Relaxed crystal structures

FeNiB2 (Pmn21), relaxed in r2SCAN:
{"group": "Pmn2_1", "cell": {"a": 2.928, "b": 5.469, "c": 3.988}, "sites": [["Fe", "2a", 0, 0.9338, 0.125], ["Ni", "2a", 0, 0.4263, 0.3812], ["B", "2a", 0, 0.7814, 0.6188], ["B", "2a", 0, 0.2868, 0.8821]]}

MnCoNi2B4 (Pmm2), relaxed in r2SCAN:
{"group": "Pmm2", "cell": {"a": 2.956, "b": 2.939, "c": 7.33}, "sites": [["Mn", "1a", 0, 0, 0.146], ["Co", "1b", 0, 0.5, 0.6445], ["Ni", "1c", 0.5, 0, 0.853], ["Ni", "1d", 0.5, 0.5, 0.3622], ["B", "1a", 0, 0, 0.4381], ["B", "1b", 0, 0.5, 0.9258], ["B", "1c", 0.5, 0, 0.5757], ["B", "1d", 0.5, 0.5, 0.0694]]}

FeNiB2 (Pmmn), relaxed in r2SCAN:
{"group": "Pmmn", "origin": 2, "cell": {"a": 2.952, "b": 2.907, "c": 7.422}, "sites": [["Fe", "2a", 0.25, 0.25, 0.1093], ["Ni", "2b", 0.25, 0.75, 0.6017], ["B", "2a", 0.25, 0.25, 0.818], ["B", "2b", 0.25, 0.75, 0.3201]]}
